Relaxed structures from a DFT study of SiH2(NHtBu)2 adsorbed on bare Ru(0001)

They can include metastable forms and reference structures, such as a clean host or a free molecule. Learned potentials proposed many of the starting structures, and made any amorphous part.

A slab (C8H22N2Ru100Si), relaxed in rev-vdW-DF2 with the first 50 atoms held:
133
Lattice="13.5565 0 0 -6.7782 11.7403 0 0 0 30.159" pbc="T T F"
Ru 0 1.565 5.027
Ru 2.711 1.565 5.027
Ru 5.423 1.565 5.027
Ru 8.134 1.565 5.027
Ru 10.845 1.565 5.027
Ru -1.356 3.914 5.027
Ru 1.356 3.914 5.027
Ru 4.066 3.914 5.027
Ru 6.778 3.914 5.027
Ru 9.49 3.914 5.027
Ru -2.711 6.262 5.027
Ru 0 6.262 5.027
Ru 2.711 6.262 5.027
Ru 5.423 6.262 5.027
Ru 8.134 6.262 5.027
Ru -4.066 8.609 5.027
Ru -1.356 8.609 5.027
Ru 1.356 8.609 5.027
Ru 4.066 8.609 5.027
Ru 6.778 8.609 5.027
Ru -5.423 10.958 5.027
Ru -2.711 10.958 5.027
Ru 0 10.958 5.027
Ru 2.711 10.958 5.027
Ru 5.423 10.958 5.027
Ru 1.356 0.783 7.164
Ru 4.066 0.783 7.164
Ru 6.778 0.783 7.164
Ru 9.49 0.783 7.164
Ru 12.2 0.783 7.164
Ru 0 3.131 7.164
Ru 2.711 3.131 7.164
Ru 5.423 3.131 7.164
Ru 8.134 3.131 7.164
Ru 10.845 3.131 7.164
Ru -1.356 5.479 7.164
Ru 1.356 5.479 7.164
Ru 4.066 5.479 7.164
Ru 6.778 5.479 7.164
Ru 9.49 5.479 7.164
Ru -2.711 7.827 7.164
Ru 0 7.827 7.164
Ru 2.711 7.827 7.164
Ru 5.423 7.827 7.164
Ru 8.134 7.827 7.164
Ru -4.066 10.175 7.164
Ru -1.356 10.175 7.164
Ru 1.356 10.175 7.164
Ru 4.066 10.175 7.164
Ru 6.778 10.175 7.164
Ru -0.002 1.558 9.305
Ru 2.708 1.568 9.306
Ru 5.423 1.567 9.3
Ru 8.132 1.571 9.302
Ru 10.846 1.559 9.303
Ru -1.355 3.916 9.299
Ru 1.354 3.913 9.3
Ru 4.066 3.916 9.3
Ru 6.781 3.91 9.305
Ru 9.489 3.914 9.298
Ru -2.71 6.258 9.299
Ru -0.005 6.258 9.297
Ru 2.713 6.258 9.297
Ru 5.419 6.259 9.306
Ru 8.136 6.261 9.308
Ru -4.07 8.611 9.3
Ru -1.356 8.609 9.298
Ru 1.358 8.612 9.3
Ru 4.074 8.608 9.307
Ru 6.775 8.604 9.302
Ru -5.41 10.967 9.28
Ru -2.709 10.953 9.307
Ru -0.01 10.96 9.294
Ru 2.693 10.963 9.268
Ru 5.413 10.962 9.286
Ru 1.372 0.805 11.364
Ru 4.069 0.784 11.365
Ru 6.78 0.784 11.365
Ru 9.483 0.798 11.361
Ru 12.193 0.819 11.376
Ru 0.001 3.123 11.366
Ru 2.711 3.136 11.367
Ru 5.421 3.119 11.36
Ru 8.146 3.123 11.366
Ru 10.85 3.128 11.361
Ru -1.357 5.476 11.367
Ru 1.351 5.48 11.366
Ru 4.04 5.463 11.358
Ru 6.786 5.452 11.369
Ru 9.504 5.468 11.365
Ru -2.707 7.827 11.364
Ru -0.004 7.817 11.366
Ru 2.673 7.792 11.374
Ru 5.441 7.798 11.437
Ru 8.179 7.806 11.36
Ru -4.032 10.182 11.359
Ru -1.348 10.168 11.366
Ru 1.323 10.183 11.372
Ru 4.058 10.187 11.425
Ru 6.838 10.184 11.421
H 2.73 9.414 12.434
H 7.158 10.055 13.084
Si 5.41 9.912 13.339
H 6.721 5.625 13.55
H 8.082 7.713 13.727
N 5.346 8.114 13.69
H 4.365 7.828 13.82
H 10.44 1.052 14.057
H 5.086 5.518 14.29
C 6.113 5.88 14.451
H 2.796 10.479 14.542
C 6.164 7.381 14.73
C 7.612 7.857 14.723
H 6.31 11.528 14.732
N 5.511 10.888 14.771
H 7.704 8.918 14.997
C 10.828 1.117 15.088
H 11.706 1.783 15.071
H 6.563 5.313 15.281
H 8.201 7.261 15.436
C 3.195 10.555 15.565
C 4.427 11.462 15.609
H 10.054 1.581 15.718
H 3.42 9.545 15.936
H 4.492 7.302 16.137
C 5.538 7.647 16.108
H 2.401 10.977 16.199
H 5.569 8.72 16.338
H 6.095 7.104 16.886
C 4.949 11.582 17.048
H 12.632 0.469 17.08
H 5.203 10.595 17.46
H 10.97 0.305 17.697

A slab (C8H22N2Ru100Si), relaxed in vdW-DF2 with the first 50 atoms held:
133
Lattice="13.9732 0 0 -6.9866 12.1011 0 0 0 31.086" pbc="T T F"
Ru 0 1.613 5.181
Ru 2.795 1.613 5.181
Ru 5.589 1.613 5.181
Ru 8.384 1.613 5.181
Ru 11.178 1.613 5.181
Ru -1.398 4.034 5.181
Ru 1.398 4.034 5.181
Ru 4.191 4.034 5.181
Ru 6.986 4.034 5.181
Ru 9.782 4.034 5.181
Ru -2.795 6.455 5.181
Ru 0 6.455 5.181
Ru 2.795 6.455 5.181
Ru 5.589 6.455 5.181
Ru 8.384 6.455 5.181
Ru -4.191 8.874 5.181
Ru -1.398 8.874 5.181
Ru 1.398 8.874 5.181
Ru 4.191 8.874 5.181
Ru 6.986 8.874 5.181
Ru -5.589 11.295 5.181
Ru -2.795 11.295 5.181
Ru 0 11.295 5.181
Ru 2.795 11.295 5.181
Ru 5.589 11.295 5.181
Ru 1.398 0.807 7.384
Ru 4.191 0.807 7.384
Ru 6.986 0.807 7.384
Ru 9.782 0.807 7.384
Ru 12.575 0.807 7.384
Ru 0 3.227 7.384
Ru 2.795 3.227 7.384
Ru 5.589 3.227 7.384
Ru 8.384 3.227 7.384
Ru 11.178 3.227 7.384
Ru -1.398 5.647 7.384
Ru 1.398 5.647 7.384
Ru 4.191 5.647 7.384
Ru 6.986 5.647 7.384
Ru 9.782 5.647 7.384
Ru -2.795 8.068 7.384
Ru 0 8.068 7.384
Ru 2.795 8.068 7.384
Ru 5.589 8.068 7.384
Ru 8.384 8.068 7.384
Ru -4.191 10.487 7.384
Ru -1.398 10.487 7.384
Ru 1.398 10.487 7.384
Ru 4.191 10.487 7.384
Ru 6.986 10.487 7.384
Ru -0.006 1.605 9.59
Ru 2.789 1.617 9.591
Ru 5.586 1.615 9.584
Ru 8.383 1.618 9.59
Ru 11.178 1.605 9.587
Ru -1.4 4.04 9.583
Ru 1.395 4.034 9.584
Ru 4.188 4.035 9.587
Ru 6.986 4.033 9.589
Ru 9.778 4.035 9.582
Ru -2.793 6.452 9.584
Ru -0.008 6.451 9.585
Ru 2.792 6.455 9.588
Ru 5.584 6.454 9.595
Ru 8.382 6.454 9.589
Ru -4.197 8.877 9.583
Ru -1.4 8.874 9.585
Ru 1.399 8.877 9.579
Ru 4.2 8.87 9.598
Ru 6.976 8.874 9.598
Ru -5.585 11.301 9.568
Ru -2.796 11.292 9.593
Ru -0.006 11.292 9.592
Ru 2.78 11.302 9.566
Ru 5.585 11.303 9.565
Ru 1.411 0.83 11.709
Ru 4.19 0.808 11.711
Ru 6.982 0.809 11.712
Ru 9.756 0.829 11.705
Ru 12.575 0.861 11.715
Ru -0.004 3.22 11.709
Ru 2.789 3.231 11.714
Ru 5.586 3.22 11.708
Ru 8.391 3.228 11.713
Ru 11.179 3.224 11.706
Ru -1.402 5.647 11.716
Ru 1.394 5.645 11.713
Ru 4.163 5.628 11.705
Ru 6.996 5.619 11.704
Ru 9.786 5.64 11.711
Ru 2.747 8.034 11.697
Ru 8.43 8.039 11.698
Ru -2.797 8.068 11.711
Ru 0.005 8.067 11.711
Ru -4.163 10.496 11.702
Ru -1.401 10.481 11.716
Ru 1.363 10.495 11.702
Ru 5.601 8.025 11.797
Ru 4.122 10.485 11.797
Ru 7.046 10.491 11.81
H 3.832 10.338 13.481
H 7.327 10.348 13.496
Si 5.579 10.259 13.758
H 6.626 5.892 14.18
N 5.492 8.477 14.188
H 8.221 7.901 14.292
H 4.513 8.208 14.306
H 10.851 1.294 14.58
H 5.068 5.935 15.02
C 6.12 6.226 15.093
N 5.7 11.372 15.091
H 6.571 11.896 15.072
H 2.87 11.164 15.238
C 6.274 7.749 15.291
C 7.766 8.134 15.261
H 12.264 1.943 15.421
C 11.361 1.338 15.546
H 7.921 9.194 15.468
H 6.57 5.69 15.933
H 8.302 7.557 16.019
C 4.728 12.015 16.044
C 3.433 11.182 16.172
H 10.704 1.847 16.257
H 3.64 10.155 16.476
H 4.603 7.88 16.704
C 5.667 8.13 16.665
H 5.786 9.195 16.858
H 2.791 11.633 16.933
H 13.345 0.582 17.343
C 12.411 0.019 17.426
H 6.171 7.576 17.46
H 5.656 11.133 17.828
H 11.767 0.54 18.14

A slab (C8H22N2Ru100Si), relaxed in rev-vdW-DF2 with the first 50 atoms held:
133
Lattice="13.5565 0 0 -6.7782 11.7403 0 0 0 30.159" pbc="T T F"
Ru 0 1.565 5.027
Ru 2.711 1.565 5.027
Ru 5.423 1.565 5.027
Ru 8.134 1.565 5.027
Ru 10.845 1.565 5.027
Ru -1.356 3.914 5.027
Ru 1.356 3.914 5.027
Ru 4.066 3.914 5.027
Ru 6.778 3.914 5.027
Ru 9.49 3.914 5.027
Ru -2.711 6.262 5.027
Ru 0 6.262 5.027
Ru 2.711 6.262 5.027
Ru 5.423 6.262 5.027
Ru 8.134 6.262 5.027
Ru -4.066 8.609 5.027
Ru -1.356 8.609 5.027
Ru 1.356 8.609 5.027
Ru 4.066 8.609 5.027
Ru 6.778 8.609 5.027
Ru -5.423 10.958 5.027
Ru -2.711 10.958 5.027
Ru 0 10.958 5.027
Ru 2.711 10.958 5.027
Ru 5.423 10.958 5.027
Ru 1.356 0.783 7.164
Ru 4.066 0.783 7.164
Ru 6.778 0.783 7.164
Ru 9.49 0.783 7.164
Ru 12.2 0.783 7.164
Ru 0 3.131 7.164
Ru 2.711 3.131 7.164
Ru 5.423 3.131 7.164
Ru 8.134 3.131 7.164
Ru 10.845 3.131 7.164
Ru -1.356 5.479 7.164
Ru 1.356 5.479 7.164
Ru 4.066 5.479 7.164
Ru 6.778 5.479 7.164
Ru 9.49 5.479 7.164
Ru -2.711 7.827 7.164
Ru 0 7.827 7.164
Ru 2.711 7.827 7.164
Ru 5.423 7.827 7.164
Ru 8.134 7.827 7.164
Ru -4.066 10.175 7.164
Ru -1.356 10.175 7.164
Ru 1.356 10.175 7.164
Ru 4.066 10.175 7.164
Ru 6.778 10.175 7.164
Ru -0.007 1.571 9.296
Ru 2.716 1.574 9.296
Ru 5.425 1.563 9.306
Ru 8.133 1.564 9.306
Ru 10.851 1.565 9.311
Ru -1.362 3.919 9.28
Ru 1.361 3.913 9.286
Ru 4.069 3.913 9.304
Ru 6.776 3.914 9.297
Ru 9.484 3.914 9.3
Ru -2.718 6.267 9.294
Ru -0.001 6.261 9.296
Ru 2.715 6.268 9.297
Ru 5.423 6.261 9.303
Ru 8.133 6.26 9.3
Ru -4.063 8.61 9.306
Ru -1.356 8.61 9.299
Ru 1.355 8.612 9.296
Ru 4.065 8.606 9.307
Ru 6.776 8.606 9.305
Ru -5.423 10.95 9.292
Ru -2.714 10.959 9.292
Ru 0.002 10.956 9.3
Ru 2.707 10.957 9.294
Ru 5.43 10.964 9.309
Ru 1.41 0.745 11.432
Ru 4.098 0.78 11.363
Ru 6.783 0.781 11.369
Ru 9.46 0.794 11.356
Ru 12.175 0.768 11.438
Ru 2.754 3.14 11.366
Ru 5.422 3.128 11.368
Ru 8.139 3.128 11.366
Ru 10.809 3.146 11.358
Ru -0.012 3.159 11.43
Ru -1.376 5.499 11.374
Ru 1.375 5.502 11.374
Ru 4.065 5.476 11.363
Ru 6.779 5.478 11.366
Ru 9.494 5.475 11.365
Ru -2.708 7.823 11.365
Ru 0.004 7.836 11.366
Ru 2.703 7.822 11.363
Ru 5.423 7.809 11.362
Ru 8.139 7.82 11.366
Ru -4.045 10.148 11.361
Ru 6.793 10.122 11.361
Ru -1.357 10.175 11.365
Ru 1.345 10.172 11.362
Ru 4.054 10.157 11.367
H -0.019 4.682 12.444
H 1.474 0.419 13.093
Si 0.389 1.822 13.332
H 4.225 10.186 13.5
N 12.384 0.94 13.692
H 6.707 10.138 13.681
H 11.632 1.627 13.843
H 1.813 4.863 14.122
H 3.261 11.52 14.241
C 4.107 10.835 14.403
H -0.625 4.224 14.613
H 2.238 1.943 14.72
C 6.576 10.596 14.686
C 5.408 11.575 14.706
N 1.26 2.244 14.776
H -6.032 11.071 14.972
H 3.126 4.187 15.112
C 2.085 4.547 15.142
H 3.85 10.142 15.219
H 6.375 9.766 15.38
C 1.14 3.444 15.644
C -0.303 3.96 15.632
H 2.045 5.431 15.797
H -1.001 3.219 16.044
C 12.076 0.471 16.099
H 11.232 1.178 16.143
H -0.376 4.87 16.245
H -0.553 1.002 16.348
H 5.126 11.432 16.856
H 2.574 2.653 17.083
C 1.545 3.044 17.07
H 0.878 2.266 17.468
H 1.504 3.914 17.742

A slab (C8H22N2Ru100Si), relaxed in vdW-DF2 with the first 50 atoms held:
133
Lattice="13.9732 0 0 -6.9866 12.1011 0 0 0 31.086" pbc="T T F"
Ru 0 1.613 5.181
Ru 2.795 1.613 5.181
Ru 5.589 1.613 5.181
Ru 8.384 1.613 5.181
Ru 11.178 1.613 5.181
Ru -1.398 4.034 5.181
Ru 1.398 4.034 5.181
Ru 4.191 4.034 5.181
Ru 6.986 4.034 5.181
Ru 9.782 4.034 5.181
Ru -2.795 6.455 5.181
Ru 0 6.455 5.181
Ru 2.795 6.455 5.181
Ru 5.589 6.455 5.181
Ru 8.384 6.455 5.181
Ru -4.191 8.874 5.181
Ru -1.398 8.874 5.181
Ru 1.398 8.874 5.181
Ru 4.191 8.874 5.181
Ru 6.986 8.874 5.181
Ru -5.589 11.295 5.181
Ru -2.795 11.295 5.181
Ru 0 11.295 5.181
Ru 2.795 11.295 5.181
Ru 5.589 11.295 5.181
Ru 1.398 0.807 7.384
Ru 4.191 0.807 7.384
Ru 6.986 0.807 7.384
Ru 9.782 0.807 7.384
Ru 12.575 0.807 7.384
Ru 0 3.227 7.384
Ru 2.795 3.227 7.384
Ru 5.589 3.227 7.384
Ru 8.384 3.227 7.384
Ru 11.178 3.227 7.384
Ru -1.398 5.647 7.384
Ru 1.398 5.647 7.384
Ru 4.191 5.647 7.384
Ru 6.986 5.647 7.384
Ru 9.782 5.647 7.384
Ru -2.795 8.068 7.384
Ru 0 8.068 7.384
Ru 2.795 8.068 7.384
Ru 5.589 8.068 7.384
Ru 8.384 8.068 7.384
Ru -4.191 10.487 7.384
Ru -1.398 10.487 7.384
Ru 1.398 10.487 7.384
Ru 4.191 10.487 7.384
Ru 6.986 10.487 7.384
Ru -0.009 1.621 9.591
Ru 2.794 1.62 9.586
Ru 5.59 1.611 9.591
Ru 8.38 1.613 9.591
Ru 11.186 1.612 9.601
Ru -1.402 4.039 9.566
Ru 1.397 4.035 9.571
Ru 4.194 4.035 9.587
Ru 6.985 4.035 9.582
Ru 9.774 4.035 9.585
Ru -2.804 6.46 9.58
Ru -0.003 6.454 9.583
Ru 2.797 6.461 9.58
Ru 5.588 6.453 9.586
Ru 8.381 6.453 9.585
Ru -4.19 8.875 9.592
Ru -1.4 8.876 9.585
Ru 1.395 8.878 9.582
Ru 4.188 8.873 9.59
Ru 6.984 8.872 9.59
Ru -5.59 11.293 9.582
Ru -2.798 11.296 9.578
Ru -0.001 11.294 9.585
Ru 2.79 11.294 9.577
Ru 5.592 11.304 9.596
Ru 4.219 0.805 11.707
Ru 6.987 0.806 11.715
Ru 9.75 0.815 11.701
Ru 2.848 3.241 11.703
Ru 5.588 3.226 11.713
Ru 8.388 3.226 11.712
Ru 11.136 3.244 11.701
Ru 4.189 5.646 11.706
Ru 6.985 5.647 11.712
Ru 9.784 5.643 11.711
Ru -1.426 5.67 11.722
Ru 1.418 5.678 11.721
Ru -2.791 8.063 11.711
Ru 0.001 8.081 11.711
Ru 2.785 8.065 11.709
Ru 5.586 8.058 11.708
Ru 8.385 8.065 11.712
Ru 6.994 10.43 11.699
Ru -4.173 10.463 11.707
Ru -1.401 10.489 11.712
Ru 1.39 10.486 11.709
Ru 4.175 10.465 11.703
Ru 1.443 0.774 11.791
Ru 12.536 0.792 11.798
Ru -0.007 3.24 11.809
H -0.021 4.835 12.769
H 1.405 0.575 13.532
Si 0.416 1.925 13.782
H 4.235 10.835 14.13
N 12.82 1.058 14.187
H 12.077 1.75 14.297
H 6.785 10.545 14.272
H 1.984 5.039 14.56
H 10.424 0.068 14.978
H -0.476 4.504 15.098
C 4.239 11.429 15.052
H 2.286 2.03 15.174
N 1.337 2.399 15.196
C 6.727 11.038 15.25
C 5.611 12.097 15.28
H 3.283 4.291 15.498
H -6.268 11.466 15.477
C 2.267 4.695 15.557
H 4.008 10.75 15.877
H 6.512 10.263 15.99
C 1.278 3.619 16.075
C -0.154 4.2 16.096
H 2.283 5.561 16.225
H -0.873 3.482 16.494
C 12.579 0.693 16.664
H 11.802 1.462 16.704
H -0.178 5.086 16.734
H -0.431 1.151 16.88
H 5.376 12.059 17.444
H 2.703 2.761 17.496
C 1.699 3.196 17.506
H 1.011 2.454 17.916
H 1.713 4.061 18.172
